Relaxed surfaces of HfPd5Mg6Br36 (P321)

Miller indices refer to the conventional cell with roughly a = 11.4 Å, c = 12.6 Å. A slab's termination, or an adsorbate's site, needn't be the most stable one. Unless it was free, the lattice is the bulk crystal's, which may come from another functional.

A (0001) slab (36 Br, 1 Hf, 6 Mg and 5 Pd atoms), relaxed in r2SCAN with the first 18 atoms held:
48
Lattice="11.3833 0 0 -5.6917 9.8583 0 0 0 24.3855" pbc="T T F"
Br 5.7 1.265 10.49
Br 3.937 4.289 10.49
Br 7.438 4.304 10.49
Br -0.092 4.551 10.499
Br 1.796 7.503 10.499
Br -1.704 7.662 10.499
Br 1.894 0.941 10.574
Br 9.621 1.17 10.574
Br 5.559 7.747 10.574
Br 3.738 2.034 13.976
Br 7.753 2.22 13.976
Br -0.113 2.332 13.959
Br -1.974 5.306 13.951
Br 2.084 5.495 13.951
Br 5.584 5.604 13.976
Br 3.729 8.594 13.959
Br -3.615 8.79 13.959
Br -0.11 8.915 13.951
Br -0.163 2.104 7.484
Br 3.952 8.665 7.484
Br -3.788 8.948 7.484
Br 3.992 2.189 7.578
Br 7.491 2.363 7.578
Br 5.591 5.306 7.578
Br -1.758 5.569 7.594
Br 1.747 5.551 7.594
Br 0.01 8.596 7.594
Hf 0 0 9.033
Mg 3.875 0 9.039
Pd 5.692 3.286 9.036
Mg -1.938 3.356 9.039
Mg 3.754 6.502 9.039
Pd 0 6.572 9.04
Pd 3.797 0.001 15.419
Mg 7.591 0.001 15.419
Mg 1.897 3.284 15.419
Pd 9.484 3.288 15.419
Pd 3.794 6.569 15.419
Mg 7.587 6.573 15.419
Br 5.581 0.947 16.88
Br 2.074 1.066 16.873
Br 9.423 1.264 16.873
Br -0.108 4.247 16.865
Br 7.772 4.36 16.88
Br 3.721 4.551 16.88
Br 5.577 7.529 16.873
Br 2.068 7.641 16.865
Br -1.959 7.828 16.865

A (10-12) slab (72 Br, 2 Hf, 12 Mg and 10 Pd atoms), relaxed in r2SCAN:
96
Lattice="11.3833 0 0 0 23.4869 0 0 0 25.3705" pbc="T T F"
Br 1.77 0.084 7.44
Br 0.052 11.715 7.628
Br 5.457 23.193 7.553
Br 9.691 23.311 7.58
Br 7.929 11.492 7.665
Br 3.854 11.474 7.888
Br 4.887 3.612 8.03
Br 3.058 15.37 8.345
Mg 3.711 1.516 8.422
Pd 11.352 1.483 8.453
Pd 9.604 13.144 8.544
Mg 1.994 13.17 8.622
Br 1.684 3.139 8.997
Br 7.864 14.733 9.021
Br 9.618 3.034 9.065
Br 11.327 14.779 9.12
Br 7.548 20.518 9.059
Br 3.919 20.259 9.273
Br 5.632 8.825 9.364
Br 11.342 20.304 9.422
Br 9.546 8.615 9.496
Br 2.166 8.784 9.466
Hf 5.655 22.09 9.92
Mg 9.491 22.119 9.906
Mg 7.65 10.378 10.023
Pd 3.903 10.423 10.164
Br 7.528 0.256 10.692
Br 3.879 0.376 10.747
Br 11.352 0.486 10.662
Br 9.501 12.226 10.784
Br 5.712 11.99 10.88
Br 2.193 12.071 10.947
Br 7.864 5.998 11.107
Br 11.37 6.078 11.089
Br 1.678 17.744 11.069
Br 9.564 17.78 11.139
Br 3.805 5.798 11.258
Br 5.558 17.451 11.276
Pd 9.589 7.662 11.804
Mg 3.721 19.272 11.784
Pd 11.341 19.413 11.751
Mg 1.99 7.635 11.856
Br 5.591 21.119 12.345
Br 3.863 9.433 12.444
Br 1.79 20.969 12.425
Br 9.65 21.151 12.356
Br 7.864 9.344 12.455
Br 11.368 9.231 12.575
Br 5.677 3.299 12.796
Br 9.555 3.097 12.926
Br 2.172 3.187 12.916
Br 7.482 15.048 12.946
Br 3.959 14.867 13.015
Br 11.283 14.898 13.025
Mg 7.681 4.896 13.515
Pd 3.898 4.869 13.566
Pd 5.649 16.604 13.62
Mg 9.412 16.746 13.587
Br 9.496 6.733 14.113
Br 11.25 18.567 14.095
Br 3.872 18.238 14.231
Br 2.172 6.533 14.264
Br 5.679 6.453 14.282
Br 7.37 18.273 14.301
Br 7.885 0.46 14.424
Br 0.02 0.541 14.491
Br 3.809 0.305 14.586
Br 9.571 12.154 14.623
Br 5.661 12.045 14.709
Br 1.837 12.275 14.679
Pd 9.595 2.107 15.207
Mg 1.958 2.152 15.348
Mg 3.8 13.898 15.464
Hf 11.347 13.927 15.451
Br 7.857 3.747 15.904
Br 3.855 3.916 15.875
Br 5.651 15.713 15.949
Br 11.324 3.706 16.006
Br 9.611 15.758 16.097
Br 3.926 9.496 16.305
Br 1.857 15.499 16.311
Br 5.635 21.238 16.25
Br 2.172 21.284 16.35
Br 7.375 9.391 16.374
Mg 7.686 22.848 16.748
Pd 3.912 22.874 16.826
Pd 5.66 11.048 16.918
Mg 9.402 11.014 16.948
Br 8.75 20.647 17.025
Br 10.579 8.919 17.34
Br 9.546 1.057 17.483
Br 5.743 0.816 17.742
Br 2.237 1.038 17.706
Br 4 12.706 17.79
Br 11.148 12.824 17.817
Br 7.461 12.447 17.93

A (10-13) slab (108 Br, 3 Hf, 18 Mg and 15 Pd atoms), relaxed in r2SCAN with the first 82 atoms held:
144
Lattice="11.3833 0 0 5.6917 32.2112 0 0 0 30.462" pbc="T T F"
Br 7.488 26.634 12.023
Br 11.251 26.888 11.995
Br 7.776 2.998 12.082
Br 11.275 3.108 12.062
Br 3.717 2.824 12.157
Mg 15.138 22.246 12.324
Pd 11.383 22.182 12.351
Br 9.42 9.324 12.539
Br 2.077 9.144 12.617
Br 7.586 17.692 12.615
Br 5.582 9.032 12.674
Br 3.93 17.482 12.706
Br 11.392 17.428 12.821
Mg 1.896 4.57 13.002
Pd 9.484 4.565 13.004
Br 5.6 23.923 13.192
Br 5.578 0.097 13.343
Br 9.629 23.679 13.288
Br 13.129 23.693 13.282
Br 2.061 0.001 13.403
Br 15.121 32.041 13.477
Hf 5.692 19.165 13.654
Mg 9.565 19.165 13.654
Br 3.738 6.29 13.831
Br 7.753 6.118 13.905
Br 11.27 6.022 13.964
Br 13.129 14.638 14.025
Br 9.629 14.651 14.019
Br 5.6 14.408 14.115
Mg 7.588 1.55 14.305
Pd 3.792 1.555 14.303
Br 11.392 20.902 14.486
Br 3.93 20.849 14.601
Br 5.582 29.298 14.633
Br 7.586 20.638 14.692
Br 13.46 29.187 14.69
Br 9.42 29.006 14.768
Mg 3.755 16.085 14.983
Pd 11.383 16.148 14.956
Br 9.409 3.295 15.15
Br 5.584 3.011 15.245
Br 2.084 3.121 15.225
Br 11.251 11.443 15.312
Br 3.987 11.551 15.348
Br 7.488 11.697 15.285
Mg 7.59 30.745 15.607
Pd 15.182 30.745 15.607
Br 13.179 17.582 15.929
Br 9.679 17.728 15.866
Br 5.559 17.836 15.901
Br 7.776 26.158 15.988
Br 11.275 26.268 15.968
Br 15.101 25.984 16.064
Mg 9.446 13.194 16.23
Pd 5.692 13.131 16.257
Br 3.729 0.273 16.445
Br 7.768 0.093 16.523
Br 1.894 8.641 16.521
Br 9.621 8.431 16.612
Br 16.965 32.192 16.58
Br 5.7 8.377 16.727
Pd 9.484 27.725 16.91
Mg 13.28 27.729 16.908
Br 11.292 14.872 17.098
Br 3.937 14.628 17.194
Br 7.438 14.641 17.188
Br 5.578 23.257 17.249
Br 13.445 23.161 17.309
Br 9.43 22.99 17.383
Mg 3.874 10.114 17.56
Hf 11.383 10.114 17.56
Br 15.121 29.449 17.737
Br 7.753 29.278 17.811
Br 3.937 5.6 17.925
Br 7.438 5.587 17.931
Br 11.27 29.182 17.87
Br 11.292 5.356 18.021
Mg 7.588 24.71 18.211
Pd 15.176 24.714 18.209
Br 5.7 11.851 18.393
Br 9.621 11.797 18.507
Br 13.277 11.587 18.598
Br 11.117 29.574 7.469
Br 9.324 11.642 8.076
Br 12.902 26.503 8.56
Br 9.393 26.574 8.809
Br 10.957 8.717 9.143
Br 5.525 26.739 9.083
Br 7.548 9.069 9.521
Br 3.718 8.96 9.574
Hf 11.102 28.353 9.632
Mg 14.641 27.479 9.98
Br 7.372 23.79 10.105
Pd 9.425 10.488 10.226
Br 11.262 23.449 10.202
Br 15.268 23.774 10.153
Mg 12.811 9.83 10.313
Br 13.359 29.587 10.491
Br 5.586 6.149 10.748
Br 2.089 6.026 10.776
Br 9.54 29.894 10.799
Br 9.418 5.837 10.858
Br 11.446 11.876 10.859
Mg 9.49 25.182 11.088
Pd 5.649 25.252 11.123
Br 7.94 12.168 11.173
Br 5.543 20.503 11.398
Br 9.68 20.599 11.449
Br 13.185 20.761 11.374
Pd 3.81 7.585 11.709
Mg 7.638 7.609 11.723
Br 15.339 26.722 12.265
Br 7.717 20.179 18.352
Br 11.274 20.209 18.419
Br 3.785 19.923 18.772
Mg 9.485 7 18.875
Pd 5.699 7.089 18.859
Br 13.466 26.274 19.127
Br 9.411 26.441 19.056
Br 9.813 2.469 19.23
Br 5.59 26.155 19.17
Pd 9.477 21.615 19.421
Mg 13.315 21.619 19.478
Br 1.948 2.756 19.574
Br 7.493 8.489 19.838
Br 3.998 8.68 19.778
Br 11.206 8.803 19.826
Br 13.597 17.077 20.066
Mg 3.298 4.794 20.197
Pd 11.296 4.097 20.275
Br 15.091 23.427 20.344
Br 5.719 17.332 20.372
Br 7.761 23.153 20.403
Br 11.239 23.007 20.474
Mg 7.019 19.463 20.663
Br 9.414 5.471 21.043
Br 5.555 5.706 20.988
Pd 3.714 18.73 21.037
Br 1.444 5.812 21.443
Br 9.349 20.127 21.463
Br 13.222 20.175 21.698
Br 5.281 20.48 22.095
Br 11.189 2.832 22.359
Br 3.583 17.573 23.177

A (01-12) slab (72 Br, 2 Hf, 12 Mg and 10 Pd atoms), relaxed in r2SCAN with the first 48 atoms held:
96
Lattice="11.3833 0 0 0 23.4869 0 0 0 29.35" pbc="T T F"
Br 5.6 5.249 12.759
Br 11.274 11.738 12.846
Br 3.717 16.995 12.754
Pd 5.692 2.759 12.888
Mg 9.446 2.816 12.925
Br 1.746 5.452 12.901
Br 9.629 5.464 12.909
Br 7.768 11.847 12.908
Pd 3.792 14.505 12.89
Mg 7.588 14.501 12.887
Br 7.776 17.154 12.857
Br 11.275 17.232 12.937
Br 1.894 23.442 12.904
Br 9.621 0.147 13.028
Br 5.7 0.272 13.009
Br 3.729 12.012 13.014
Br 3.93 8.129 14.533
Br 9.42 19.751 14.547
Mg 3.755 5.459 14.636
Br 0.008 8.003 14.552
Br 5.584 14.531 14.625
Br 3.937 2.811 14.653
Br 7.438 2.824 14.661
Pd 0 5.517 14.674
Br 7.586 8.321 14.658
Br 2.084 14.609 14.705
Mg 1.896 17.262 14.674
Pd 9.484 17.258 14.672
Br 2.077 19.915 14.654
Br 5.582 20.025 14.715
Br 11.292 3.026 14.802
Br 9.409 14.768 14.808
Br 5.559 10.883 16.316
Br 1.796 5.505 16.407
Br 9.679 10.914 16.426
Br 11.27 17.268 16.417
Br 3.738 22.51 16.354
Br 9.679 5.638 16.493
Hf 5.692 8.276 16.459
Mg 9.565 8.276 16.459
Br 1.796 11.047 16.512
Br 7.753 17.371 16.463
Pd 3.799 20.019 16.459
Mg 7.59 20.019 16.459
Br 7.753 22.667 16.455
Br 11.27 22.77 16.502
Br 5.559 5.669 16.603
Br 3.738 17.528 16.565
Br 2.171 8.672 7.678
Br 5.722 8.665 7.932
Br 9.754 23.267 9.061
Br 3.758 11.395 9.213
Br 11.295 11.862 9.345
Br 7.776 12.004 9.27
Br 2.144 23.308 9.389
Pd 3.745 8.869 9.521
Br 3.663 6.444 9.814
Mg 7.119 9.633 9.788
Br 9.376 9.324 10.946
Br 11.284 2.514 10.972
Br 4.04 2.824 10.979
Hf 11.293 23.303 11.012
Br 1.911 9.105 11.141
Mg 1.943 11.749 11.07
Pd 9.516 11.848 11.084
Br 9.538 14.317 11.105
Br 2.068 14.394 11.095
Br 5.579 14.492 11.148
Br 7.497 2.77 11.166
Mg 3.677 0.394 11.328
Br 11.325 20.819 11.322
Br 5.41 9.038 11.465
Br 7.273 13.808 17.753
Br 9.395 1.775 18.068
Mg 1.705 22.357 18.055
Br 3.8 13.862 18.205
Br 5.594 20.046 18.208
Pd 9.465 22.815 18.245
Br 7.61 8.208 18.253
Br 0.084 8.534 18.306
Pd 0.028 11.001 18.254
Mg 3.812 11.182 18.303
Br 11.272 13.53 18.251
Br 2.134 19.925 18.335
Br 3.985 8.483 18.426
Br 9.414 20.283 18.378
Mg 9.021 13.263 19.406
Br 5.755 16.512 19.406
Pd 5.704 14.09 19.754
Br 0.021 22.933 19.917
Br 1.778 11.105 20.014
Br 7.771 22.909 19.99
Br 9.657 10.918 20.05
Br 5.63 11.566 20.129
Br 7.71 14.273 21.291
Br 4.196 14.413 21.636
